Relaxed structures from a DFT study of these cases:
- HfCl4 adsorbed on a full inhibitor layer of (dimethylamino)trimethylsilane (bound by SiMe3(NMe2) + H* → SiC3H9* + C2H7N; 2.8 per nm²) on Cu2O(100) with 5.6 bridging OH per nm² (a model of copper's native oxide)
- the reaction HfCl4 → HfCl3* + Cl* at a full inhibitor layer of (dimethylamino)trimethylsilane (bound by SiMe3(NMe2) + H* → SiC3H9* + C2H7N; 2.8 per nm²) on Cu2O(100) with 5.6 bridging OH per nm² (a model of copper's native oxide)
- the reaction O-H* + HfCl4 → O-HfCl3* + HCl at a full inhibitor layer of (dimethylamino)trimethylsilane (bound by SiMe3(NMe2) + H* → SiC3H9* + C2H7N; 2.8 per nm²) on Cu2O(100) with 5.6 bridging OH per nm² (a model of copper's native oxide)
- the reaction O-[C3H9Si]* + HfCl4 → O-HfCl3* + [C3H9Si]Cl at a full inhibitor layer of (dimethylamino)trimethylsilane (bound by SiMe3(NMe2) + H* → SiC3H9* + C2H7N; 2.8 per nm²) on Cu2O(100) with 5.6 bridging OH per nm² (a model of copper's native oxide)
- HfCl4 adsorbed on a full inhibitor layer of (dimethylamino)trimethylsilane (bound by SiMe3(NMe2) + H* → SiC3H9* + C2H7N; 2.8 per nm²), less one molecule per cell, on Cu2O(100) with 5.6 bridging OH per nm² (a model of copper's native oxide)
- the reaction HfCl4 → HfCl3* + Cl* at a full inhibitor layer of (dimethylamino)trimethylsilane (bound by SiMe3(NMe2) + H* → SiC3H9* + C2H7N; 2.8 per nm²), less one molecule per cell, on Cu2O(100) with 5.6 bridging OH per nm² (a model of copper's native oxide)
- the reaction O-H* + HfCl4 → O-HfCl3* + HCl at a full inhibitor layer of (dimethylamino)trimethylsilane (bound by SiMe3(NMe2) + H* → SiC3H9* + C2H7N; 2.8 per nm²), less one molecule per cell, on Cu2O(100) with 5.6 bridging OH per nm² (a model of copper's native oxide)
- the reaction O-[C3H9Si]* + HfCl4 → O-HfCl3* + [C3H9Si]Cl at a full inhibitor layer of (dimethylamino)trimethylsilane (bound by SiMe3(NMe2) + H* → SiC3H9* + C2H7N; 2.8 per nm²), less one molecule per cell, on Cu2O(100) with 5.6 bridging OH per nm² (a model of copper's native oxide)

They can include metastable forms and reference structures, such as a clean host or a free molecule. Learned potentials proposed many of the starting structures, and made any amorphous part.

A slab (C9Cl4Cu64H40HfO40Si3), relaxed in r2SCAN+rVV10 with the first 56 atoms held:
161
Lattice="11.9648 0 0 0 11.9648 0 0 0 27.5" pbc="T T F"
H 2.984 0.804 6.008
H 8.967 0.816 6.012
H 5.975 3.802 6.002
H 11.955 3.81 6.005
H 2.991 6.791 6.003
H 8.97 6.787 6
H 5.982 9.79 6.003
H 11.963 9.783 6.015
O 5.976 2.989 6.521
O 11.957 2.994 6.521
O 2.989 5.976 6.522
O 8.971 5.975 6.521
O 5.98 8.975 6.521
O 11.962 8.967 6.53
O 2.984 11.954 6.526
O 8.966 11.963 6.525
Cu 1.565 0.014 7.71
Cu 4.402 0.014 7.711
Cu 7.549 0.019 7.711
Cu 10.384 0.017 7.71
Cu 1.411 3.013 7.706
Cu 4.558 3.011 7.706
Cu 7.394 3.013 7.707
Cu 10.54 3.014 7.707
Cu 1.57 6.001 7.706
Cu 4.406 5.999 7.708
Cu 7.552 5.999 7.706
Cu 10.388 6.001 7.708
Cu 1.416 8.988 7.714
Cu 4.563 8.997 7.706
Cu 7.397 8.995 7.708
Cu 10.542 8.988 7.713
O 5.975 0.001 8.656
O 2.984 2.989 8.651
O 8.967 2.991 8.653
O 5.98 5.982 8.652
O 11.962 5.983 8.652
O 2.992 8.972 8.655
O 8.968 8.971 8.656
O 11.957 11.963 8.655
Cu 2.983 1.487 9.713
Cu 5.978 1.505 9.71
Cu 8.969 1.488 9.714
Cu 11.959 1.503 9.708
Cu 2.985 4.491 9.708
Cu 5.98 4.481 9.716
Cu 8.97 4.493 9.71
Cu 11.96 4.482 9.714
Cu 2.989 7.469 9.715
Cu 5.978 7.486 9.708
Cu 8.969 7.469 9.718
Cu 11.961 7.485 9.71
Cu 2.986 10.476 9.71
Cu 5.977 10.463 9.717
Cu 8.969 10.476 9.71
Cu 11.958 10.46 9.715
O 2.933 0.002 10.788
O 5.927 2.989 10.781
O 11.946 2.991 10.785
O 2.969 5.98 10.795
O 9.042 5.974 10.799
O 0.036 8.965 10.789
O 6.011 8.97 10.795
O 8.931 11.961 10.782
Cu 1.412 0.002 11.824
Cu 4.423 3.004 11.832
Cu 7.434 2.97 11.82
Cu 4.496 6.047 11.828
Cu 7.523 5.995 11.843
Cu 7.433 11.917 11.85
Cu 1.412 3.047 11.929
Cu 10.459 2.968 11.859
Cu 1.523 5.949 11.938
Cu 10.515 5.941 11.92
Cu 7.517 8.917 11.858
Cu 10.515 8.895 11.866
Cu 1.524 8.99 11.87
Cu 4.525 9.021 11.879
Cu 4.42 11.922 11.863
Cu 10.421 11.944 11.854
O 11.906 0.012 12.92
O 8.93 2.947 12.872
O 2.952 3.125 12.923
O 6.007 6.062 12.886
O 9.02 8.828 12.923
O 3.02 9.082 12.936
O 5.926 11.861 12.905
O 0.04 5.833 13.021
Cu 0.008 1.733 13.713
Cu 8.875 1.357 13.792
Cu 5.939 1.499 13.786
Cu 5.978 4.445 13.773
Cu 3.264 4.708 13.806
Cu 11.937 10.347 13.779
Cu 8.995 10.441 13.808
Cu 2.672 1.581 13.855
Cu 11.629 4.244 13.926
Cu 8.806 4.488 13.865
Cu 8.93 7.272 13.91
Cu 0.002 7.431 13.919
Cu 3.18 7.519 13.87
Cu 6.131 7.574 13.934
Cu 6.162 10.32 13.878
Cu 2.729 10.649 13.857
O 2.359 0.137 14.941
O 5.854 2.973 14.871
O 0.04 8.93 14.966
O 8.877 11.888 14.952
O 8.653 5.863 15.08
O 3.367 6.106 15.06
O 6.334 8.964 15.12
Cl 11.24 2.815 15.523
H 4.236 6.119 15.486
H 9.633 11.935 15.551
H 2.875 0.206 15.754
H 9.321 5.762 15.774
H 2.252 5.386 15.965
H 9.121 9.23 16.139
H 3.714 10.198 16.195
H 11.502 11.636 16.303
O 1.58 4.788 16.38
Si 5.871 2.885 16.53
H 6.68 11.601 16.483
H 4.731 0.674 16.568
H 7.931 1.509 16.645
H 3.59 8.487 16.575
Si 11.588 9.134 16.563
H 3.582 2.029 16.731
H 5.964 5.334 16.656
H 9.622 7.642 16.722
Si 5.949 9.242 16.715
H 8.28 3.231 16.831
C 9.794 8.713 16.831
C 4.096 9.415 16.858
C 4.563 1.649 17.034
C 11.907 10.911 17.017
C 7.58 2.435 17.103
H 4.335 4.749 17.115
H 0.799 7.048 17.084
H 1.015 11.112 17.055
C 5.409 4.56 17.196
C 6.767 10.828 17.249
H 7.277 7.216 17.269
H 7.833 10.69 17.433
C 0.669 8.003 17.6
Hf 0.546 4.116 17.786
C 6.524 7.822 17.779
H 1.664 8.41 17.784
H 9.496 8.977 17.85
Cl 10.324 5.045 17.915
H 3.794 9.66 17.88
H 11.495 11.149 18.001
H 4.532 1.499 18.116
H 5.699 7.169 18.064
H 7.624 2.316 18.189
H 6.312 11.206 18.168
Cl 0.993 1.878 18.33
H 5.677 4.658 18.251
H 0.204 7.795 18.566
H 6.977 8.197 18.7
Cl 1.55 5.111 19.64

A slab (C9Cu64H40O40Si3), relaxed in r2SCAN+rVV10 with the first 56 atoms held:
156
Lattice="11.9648 0 0 0 11.9648 0 0 0 25" pbc="T T F"
H 2.984 0.804 6.008
H 8.967 0.816 6.012
H 5.975 3.802 6.002
H 11.955 3.81 6.005
H 2.991 6.791 6.003
H 8.97 6.787 6
H 5.982 9.79 6.003
H 11.963 9.783 6.015
O 5.976 2.989 6.521
O 11.957 2.994 6.521
O 2.989 5.976 6.522
O 8.971 5.975 6.521
O 5.98 8.975 6.521
O 11.962 8.967 6.53
O 2.984 11.954 6.526
O 8.966 11.963 6.525
Cu 1.565 0.014 7.71
Cu 4.402 0.014 7.711
Cu 7.549 0.019 7.712
Cu 10.384 0.017 7.71
Cu 1.411 3.013 7.706
Cu 4.558 3.011 7.706
Cu 7.394 3.013 7.707
Cu 10.54 3.014 7.707
Cu 1.57 6.001 7.707
Cu 4.406 5.999 7.708
Cu 7.552 5.999 7.706
Cu 10.388 6.001 7.708
Cu 1.416 8.988 7.714
Cu 4.563 8.997 7.707
Cu 7.397 8.995 7.708
Cu 10.542 8.988 7.713
O 5.975 0.001 8.656
O 2.984 2.989 8.651
O 8.967 2.991 8.653
O 5.98 5.982 8.652
O 11.962 5.983 8.652
O 2.992 8.972 8.655
O 8.968 8.971 8.656
O 11.957 11.963 8.655
Cu 2.983 1.487 9.713
Cu 5.978 1.505 9.71
Cu 8.969 1.488 9.714
Cu 11.959 1.503 9.708
Cu 2.985 4.491 9.708
Cu 5.98 4.481 9.716
Cu 8.97 4.493 9.71
Cu 11.96 4.482 9.714
Cu 2.989 7.469 9.715
Cu 5.978 7.486 9.708
Cu 8.969 7.469 9.718
Cu 11.961 7.485 9.71
Cu 2.986 10.476 9.71
Cu 5.977 10.463 9.717
Cu 8.969 10.476 9.71
Cu 11.958 10.46 9.715
O 5.966 2.99 10.786
O 11.899 2.99 10.786
O 3.013 5.978 10.79
O 8.949 5.977 10.793
O 0.036 8.97 10.793
O 6.027 8.97 10.794
O 2.992 11.962 10.79
O 8.946 11.963 10.789
Cu 1.485 0.012 11.845
Cu 1.442 2.996 11.831
Cu 4.458 2.991 11.826
Cu 1.509 5.967 11.85
Cu 1.545 8.972 11.848
Cu 10.443 0.003 11.855
Cu 7.425 2.987 11.892
Cu 10.411 2.991 11.872
Cu 4.495 6.014 11.883
Cu 7.48 5.981 11.9
Cu 10.448 5.967 11.859
Cu 4.549 8.976 11.882
Cu 7.53 8.958 11.859
Cu 10.514 8.958 11.87
Cu 4.475 11.919 11.88
Cu 7.474 11.948 11.89
O 11.949 0.024 12.909
O 2.954 3.005 12.872
O 8.917 2.991 12.95
O -0.001 5.948 12.9
O 9.022 8.947 12.936
O 3.041 8.989 12.924
O 5.984 6.01 12.97
O 5.973 11.9 12.951
Cu 2.878 1.438 13.825
Cu 2.943 4.569 13.834
Cu 2.955 7.405 13.85
Cu 0.089 7.524 13.838
Cu 0.07 10.403 13.836
Cu 2.884 10.569 13.848
Cu 9.031 1.418 13.88
Cu 5.806 1.515 13.864
Cu 11.949 1.592 13.87
Cu 5.827 4.406 13.851
Cu 11.959 4.392 13.875
Cu 9.004 4.554 13.901
Cu 9.056 7.364 13.883
Cu 6.226 7.545 13.946
Cu 6.236 10.347 13.896
Cu 9.077 10.543 13.859
O 2.716 0.032 15.011
O 5.603 2.963 14.976
O 2.9 5.98 15.027
O 0.227 8.963 14.974
O 11.911 2.992 15.083
O 9.063 5.957 15.101
O 6.503 8.96 15.087
O 9.109 11.963 15.058
H 9.964 0.034 15.507
H 0.761 2.987 15.601
H 9.915 5.918 15.555
H 3.71 5.956 15.552
H 3.436 0.07 15.652
H 3.798 9.817 16.281
H 9.59 9.781 16.421
Si 5.704 2.974 16.626
H 9.599 8.035 16.599
H 3.881 8.089 16.563
Si 11.917 8.954 16.606
H 6.691 11.511 16.566
H 7.872 1.79 16.735
H 8.095 3.542 16.743
H 5.495 5.443 16.679
Si 6.142 9.093 16.7
H 0.274 6.51 16.874
C 10.084 8.953 16.938
C 4.284 9.051 16.895
H 0.28 11.398 16.885
H 4.877 0.644 16.959
H 3.549 1.827 17
H 7.334 6.926 16.968
C 7.476 2.728 17.135
H 3.957 4.653 17.12
H 1.783 7.364 17.143
C 5.045 4.613 17.232
H 1.776 10.534 17.195
C 4.583 1.638 17.303
C 0.708 7.408 17.325
C 0.696 10.496 17.345
C 6.817 10.723 17.313
H 7.887 10.658 17.513
C 6.9 7.667 17.647
H 3.973 9.199 17.934
H 9.882 9.059 18.009
H 7.593 2.709 18.222
H 6.32 11.039 18.234
H 5.272 4.772 18.289
H 6.157 7.163 18.267
H 7.702 8.012 18.301
H 4.609 1.615 18.396
H 0.537 7.355 18.404
H 0.496 10.545 18.419

A slab (C9Cu64H40O40Si3), relaxed in r2SCAN+rVV10 with the first 56 atoms held:
156
Lattice="11.9648 0 0 0 11.9648 0 0 0 25" pbc="T T F"
H 2.984 0.804 6.008
H 8.967 0.816 6.012
H 5.975 3.802 6.002
H 11.955 3.81 6.005
H 2.991 6.791 6.003
H 8.97 6.787 6
H 5.982 9.79 6.003
H 11.963 9.783 6.015
O 5.976 2.989 6.521
O 11.957 2.994 6.521
O 2.989 5.976 6.522
O 8.971 5.975 6.521
O 5.98 8.975 6.521
O 11.962 8.967 6.53
O 2.984 11.954 6.526
O 8.966 11.963 6.525
Cu 1.565 0.014 7.71
Cu 4.402 0.014 7.711
Cu 7.549 0.019 7.712
Cu 10.384 0.017 7.71
Cu 1.411 3.013 7.706
Cu 4.558 3.011 7.706
Cu 7.394 3.013 7.707
Cu 10.54 3.014 7.707
Cu 1.57 6.001 7.707
Cu 4.406 5.999 7.708
Cu 7.552 5.999 7.706
Cu 10.388 6.001 7.708
Cu 1.416 8.988 7.714
Cu 4.563 8.997 7.707
Cu 7.397 8.995 7.708
Cu 10.542 8.988 7.713
O 5.975 0.001 8.656
O 2.984 2.989 8.651
O 8.967 2.991 8.653
O 5.98 5.982 8.652
O 11.962 5.983 8.652
O 2.992 8.972 8.655
O 8.968 8.971 8.656
O 11.957 11.963 8.655
Cu 2.983 1.487 9.713
Cu 5.978 1.505 9.71
Cu 8.969 1.488 9.714
Cu 11.959 1.503 9.708
Cu 2.985 4.491 9.708
Cu 5.98 4.481 9.716
Cu 8.97 4.493 9.71
Cu 11.96 4.482 9.714
Cu 2.989 7.469 9.715
Cu 5.978 7.486 9.708
Cu 8.969 7.469 9.718
Cu 11.961 7.485 9.71
Cu 2.986 10.476 9.71
Cu 5.977 10.463 9.717
Cu 8.969 10.476 9.71
Cu 11.958 10.46 9.715
O 0.003 2.989 10.788
O 5.992 2.991 10.787
O 3.008 5.977 10.789
O 8.992 5.977 10.791
O 5.932 8.97 10.794
O 11.917 8.971 10.79
O 3.02 11.963 10.789
O 8.955 11.962 10.788
Cu 10.457 0.014 11.849
Cu 1.503 2.998 11.85
Cu 7.488 2.99 11.846
Cu 10.41 8.958 11.846
Cu 1.525 0.015 11.856
Cu 4.509 3.006 11.864
Cu 10.478 2.981 11.863
Cu 1.525 5.967 11.871
Cu 4.501 6.004 11.865
Cu 7.514 6.018 11.882
Cu 10.494 5.96 11.857
Cu 1.439 8.964 11.862
Cu 4.429 8.957 11.861
Cu 7.409 8.951 11.884
Cu 4.508 11.938 11.873
Cu 7.481 11.917 11.885
O 0.01 0.047 12.891
O 3.006 3.018 12.913
O 8.975 2.976 12.918
O 0.028 5.953 12.932
O 6.005 6.053 12.928
O 2.927 8.947 12.93
O 8.918 8.929 12.926
O 5.994 11.887 12.964
Cu 6.057 4.44 13.799
Cu 11.928 7.548 13.845
Cu 11.909 10.432 13.819
Cu 9.005 10.522 13.837
Cu 2.979 10.552 13.833
Cu 3.026 1.446 13.855
Cu 8.983 1.402 13.862
Cu 6.058 1.52 13.867
Cu 0.032 1.588 13.885
Cu 0.052 4.386 13.893
Cu 9.091 4.538 13.873
Cu 2.994 4.568 13.894
Cu 2.948 7.367 13.879
Cu 9.109 7.356 13.859
Cu 5.783 10.297 13.877
Cu 5.788 7.557 13.954
O 6.156 3.002 14.943
O 3.018 0.017 15.022
O 11.803 9.002 14.97
O 8.952 11.933 15.028
O 0.03 2.982 15.1
O 9.196 5.948 15.063
O 2.936 5.965 15.103
O 5.55 8.944 15.137
H 3.868 0.001 15.481
H 10.062 5.939 15.491
H 0.855 2.971 15.602
H 3.764 5.982 15.601
H 9.742 11.944 15.583
H 8.456 9.406 16.133
H 2.513 8.407 16.392
H 6.099 11.626 16.371
H 7.455 5.324 16.521
H 2.341 10.161 16.545
Si 6.246 3.167 16.588
H 5.716 5.602 16.595
H 8.063 7.738 16.567
Si 0.14 9.056 16.596
Si 6.059 9.162 16.699
C 7.877 8.785 16.824
H 11.648 11.47 16.815
H 7.701 1.164 16.887
H 8.63 2.658 16.918
H 3.802 3.211 16.889
H 11.961 6.614 16.894
C 1.967 9.201 16.909
C 6.524 4.969 16.972
H 4.404 1.57 17.134
C 5.704 10.945 17.133
C 7.693 2.194 17.245
H 10.376 7.374 17.177
H 10.176 10.531 17.172
H 4.624 11.096 17.225
C 4.618 2.623 17.324
C 11.451 7.475 17.341
C 11.26 10.567 17.3
H 4.388 7.424 17.38
H 8.255 8.957 17.836
C 5.115 8.06 17.888
H 2.194 9.125 17.976
H 6.584 5.13 18.053
H 6.151 11.232 18.088
H 7.691 2.178 18.338
H 4.597 2.773 18.407
H 5.792 7.411 18.445
H 11.628 7.433 18.419
H 11.461 10.668 18.37
H 4.557 8.663 18.607

A slab (C9Cu64H40O40Si3), relaxed in r2SCAN+rVV10 with the first 56 atoms held:
156
Lattice="11.9648 0 0 0 11.9648 0 0 0 25" pbc="T T F"
H 2.984 0.804 6.008
H 8.967 0.816 6.012
H 5.975 3.802 6.002
H 11.955 3.81 6.005
H 2.991 6.791 6.003
H 8.97 6.787 6
H 5.982 9.79 6.003
H 11.963 9.783 6.015
O 5.976 2.989 6.521
O 11.957 2.994 6.521
O 2.989 5.976 6.522
O 8.971 5.975 6.521
O 5.98 8.975 6.521
O 11.962 8.967 6.53
O 2.984 11.954 6.526
O 8.966 11.963 6.525
Cu 1.565 0.014 7.71
Cu 4.402 0.014 7.711
Cu 7.549 0.019 7.712
Cu 10.384 0.017 7.71
Cu 1.411 3.013 7.706
Cu 4.558 3.011 7.706
Cu 7.394 3.013 7.707
Cu 10.54 3.014 7.707
Cu 1.57 6.001 7.707
Cu 4.406 5.999 7.708
Cu 7.552 5.999 7.706
Cu 10.388 6.001 7.708
Cu 1.416 8.988 7.714
Cu 4.563 8.997 7.707
Cu 7.397 8.995 7.708
Cu 10.542 8.988 7.713
O 5.975 0.001 8.656
O 2.984 2.989 8.651
O 8.967 2.991 8.653
O 5.98 5.982 8.652
O 11.962 5.983 8.652
O 2.992 8.972 8.655
O 8.968 8.971 8.656
O 11.957 11.963 8.655
Cu 2.983 1.487 9.713
Cu 5.978 1.505 9.71
Cu 8.969 1.488 9.714
Cu 11.959 1.503 9.708
Cu 2.985 4.491 9.708
Cu 5.98 4.481 9.716
Cu 8.97 4.493 9.71
Cu 11.96 4.482 9.714
Cu 2.989 7.469 9.715
Cu 5.978 7.486 9.708
Cu 8.969 7.469 9.718
Cu 11.961 7.485 9.71
Cu 2.986 10.476 9.71
Cu 5.977 10.463 9.717
Cu 8.969 10.476 9.71
Cu 11.958 10.46 9.715
O 0.023 2.99 10.79
O 5.989 2.991 10.785
O 3.001 5.976 10.787
O 8.993 5.977 10.789
O 5.943 8.971 10.793
O 11.923 8.971 10.793
O 3.004 11.963 10.791
O 8.939 11.961 10.79
Cu 1.501 0.015 11.848
Cu 7.491 2.982 11.837
Cu 10.438 0.017 11.854
Cu 1.522 2.993 11.858
Cu 4.516 2.993 11.875
Cu 10.492 2.979 11.857
Cu 1.52 5.967 11.871
Cu 4.494 6.006 11.859
Cu 7.511 6.023 11.871
Cu 10.492 5.96 11.857
Cu 1.449 8.966 11.862
Cu 4.44 8.965 11.859
Cu 7.421 8.961 11.885
Cu 10.418 8.965 11.85
Cu 4.479 11.942 11.89
Cu 7.46 11.921 11.886
O 11.954 0.054 12.896
O 3.02 2.994 12.933
O 8.983 2.962 12.903
O 0.024 5.953 12.932
O 6.002 6.059 12.913
O 8.927 8.945 12.932
O 2.94 8.956 12.928
O 5.97 11.9 12.964
Cu 6.078 4.447 13.781
Cu 9.095 7.358 13.85
Cu 11.924 7.552 13.839
Cu 11.9 10.438 13.828
Cu 9.002 10.536 13.85
Cu 2.966 1.424 13.881
Cu 8.974 1.4 13.867
Cu 6.058 1.528 13.87
Cu 0.027 1.594 13.896
Cu 0.04 4.384 13.888
Cu 9.072 4.524 13.859
Cu 2.985 4.557 13.893
Cu 2.946 7.373 13.87
Cu 5.8 7.559 13.945
Cu 5.763 10.314 13.878
Cu 2.92 10.549 13.854
O 6.187 3.018 14.931
O 9.157 5.938 15.042
O 11.809 9.002 14.973
O 8.944 11.944 15.048
O 2.894 0.002 15.061
O 0.031 2.99 15.111
O 2.9 5.965 15.086
O 5.569 8.946 15.122
H 2.026 0.018 15.487
H 10.012 5.927 15.493
H 0.868 3.008 15.593
H 3.709 5.983 15.614
H 9.739 11.96 15.597
H 8.523 9.267 16.071
H 6.514 11.62 16.303
H 7.336 5.395 16.534
H 5.59 5.618 16.506
H 2.445 8.217 16.475
Si 6.207 3.201 16.578
H 8.03 7.655 16.604
Si 0.123 9.011 16.602
H 2.441 9.972 16.63
Si 6.116 9.215 16.666
C 7.908 8.724 16.798
H 4.844 11.312 16.794
H 4.365 1.566 16.893
H 8.605 2.827 16.947
H 3.771 3.228 16.892
C 6.394 5.02 16.945
H 11.888 6.572 16.862
H 11.666 11.442 16.862
H 7.756 1.283 16.963
C 1.946 9.057 16.967
C 5.885 11.035 16.98
H 10.311 7.358 17.13
C 4.579 2.578 17.245
H 10.185 10.513 17.177
C 7.692 2.323 17.283
C 11.384 7.435 17.312
C 11.268 10.53 17.324
H 4.516 7.451 17.444
H 8.301 8.934 17.797
C 5.13 8.221 17.913
H 6.389 5.211 18.022
H 2.119 8.959 18.042
H 6.14 11.32 18.005
H 4.554 2.573 18.338
H 7.681 2.345 18.376
H 11.544 7.375 18.392
H 11.453 10.608 18.398
H 4.456 8.867 18.478
H 5.795 7.723 18.621

A slab (C9Cu64H40O40Si3), relaxed in r2SCAN+rVV10 with the first 56 atoms held:
156
Lattice="11.9648 0 0 0 11.9648 0 0 0 25" pbc="T T F"
H 2.984 0.804 6.008
H 8.967 0.816 6.012
H 5.975 3.802 6.002
H 11.955 3.81 6.005
H 2.991 6.791 6.003
H 8.97 6.787 6
H 5.982 9.79 6.003
H 11.963 9.783 6.015
O 5.976 2.989 6.521
O 11.957 2.994 6.521
O 2.989 5.976 6.522
O 8.971 5.975 6.521
O 5.98 8.975 6.521
O 11.962 8.967 6.53
O 2.984 11.954 6.526
O 8.966 11.963 6.525
Cu 1.565 0.014 7.71
Cu 4.402 0.014 7.711
Cu 7.549 0.019 7.712
Cu 10.384 0.017 7.71
Cu 1.411 3.013 7.706
Cu 4.558 3.011 7.706
Cu 7.394 3.013 7.707
Cu 10.54 3.014 7.707
Cu 1.57 6.001 7.707
Cu 4.406 5.999 7.708
Cu 7.552 5.999 7.706
Cu 10.388 6.001 7.708
Cu 1.416 8.988 7.714
Cu 4.563 8.997 7.707
Cu 7.397 8.995 7.708
Cu 10.542 8.988 7.713
O 5.975 0.001 8.656
O 2.984 2.989 8.651
O 8.967 2.991 8.653
O 5.98 5.982 8.652
O 11.962 5.983 8.652
O 2.992 8.972 8.655
O 8.968 8.971 8.656
O 11.957 11.963 8.655
Cu 2.983 1.487 9.713
Cu 5.978 1.505 9.71
Cu 8.969 1.488 9.714
Cu 11.959 1.503 9.708
Cu 2.985 4.491 9.708
Cu 5.98 4.481 9.716
Cu 8.97 4.493 9.71
Cu 11.96 4.482 9.714
Cu 2.989 7.469 9.715
Cu 5.978 7.486 9.708
Cu 8.969 7.469 9.718
Cu 11.961 7.485 9.71
Cu 2.986 10.476 9.71
Cu 5.977 10.463 9.717
Cu 8.969 10.476 9.71
Cu 11.958 10.46 9.715
O 5.968 2.99 10.786
O 11.897 2.99 10.785
O 3.004 5.978 10.79
O 8.948 5.977 10.792
O 0.028 8.97 10.793
O 6.021 8.97 10.793
O 2.996 11.962 10.79
O 8.955 11.963 10.788
Cu 1.492 0.004 11.849
Cu 1.44 2.99 11.829
Cu 4.457 2.992 11.823
Cu 1.498 5.968 11.848
Cu 1.538 8.965 11.845
Cu 7.427 2.984 11.891
Cu 10.413 2.986 11.875
Cu 4.487 6.006 11.882
Cu 7.477 5.975 11.896
Cu 10.444 5.964 11.859
Cu 4.544 8.968 11.881
Cu 7.523 8.957 11.857
Cu 10.506 8.958 11.87
Cu 4.483 11.926 11.874
Cu 7.482 11.955 11.887
Cu 10.45 11.963 11.856
O 11.955 0.015 12.911
O 2.952 2.999 12.868
O 11.956 5.948 12.905
O 9.013 8.946 12.936
O 3.035 8.968 12.921
O 5.98 11.924 12.947
O 8.917 2.982 12.95
O 5.98 5.997 12.965
Cu 2.902 1.429 13.819
Cu 2.914 4.56 13.835
Cu 0.077 7.521 13.847
Cu 0.08 10.397 13.841
Cu 2.92 10.552 13.843
Cu 9.033 1.413 13.887
Cu 5.795 1.529 13.874
Cu -0.001 1.581 13.874
Cu 0.004 4.388 13.876
Cu 5.808 4.405 13.861
Cu 9.005 4.545 13.901
Cu 2.932 7.39 13.854
Cu 9.059 7.363 13.881
Cu 6.204 7.539 13.934
Cu 6.213 10.361 13.885
Cu 9.07 10.541 13.86
O 2.793 0.019 15.008
O 5.564 2.969 14.992
O 2.83 5.966 15.031
O 0.231 8.96 14.982
O 11.938 2.985 15.083
O 9.068 5.952 15.094
O 6.469 8.964 15.067
O 9.102 11.957 15.062
H 9.955 0.024 15.515
H 9.922 5.911 15.544
H 3.547 0.063 15.609
H 0.795 2.983 15.59
H 3.612 5.938 15.597
H 3.773 9.837 16.317
H 9.553 9.689 16.365
H 3.863 8.1 16.524
Si 5.672 2.992 16.641
Si 11.913 8.972 16.613
H 6.673 11.508 16.562
H 7.86 1.852 16.733
H 5.414 5.46 16.678
H 9.633 7.96 16.661
Si 6.122 9.089 16.684
H 8.05 3.609 16.752
H 0.409 6.553 16.868
H 7.296 6.909 16.928
C 10.079 8.918 16.938
C 4.266 9.048 16.894
H 0.133 11.43 16.909
H 4.894 0.65 17.038
H 3.539 1.802 17.026
C 7.45 2.78 17.143
H 3.896 4.64 17.138
H 1.701 10.665 17.095
C 4.985 4.624 17.24
C 4.575 1.649 17.341
H 1.83 7.495 17.288
C 0.64 10.552 17.322
C 6.808 10.713 17.3
C 0.743 7.466 17.371
H 7.88 10.644 17.485
C 6.882 7.654 17.615
H 3.965 9.152 17.94
H 9.867 9.088 17.998
H 7.575 2.755 18.228
H 6.145 7.158 18.248
H 6.324 11.021 18.23
H 5.218 4.794 18.294
H 7.699 7.99 18.254
H 4.592 1.665 18.435
H 0.482 7.38 18.429
H 0.515 10.579 18.408
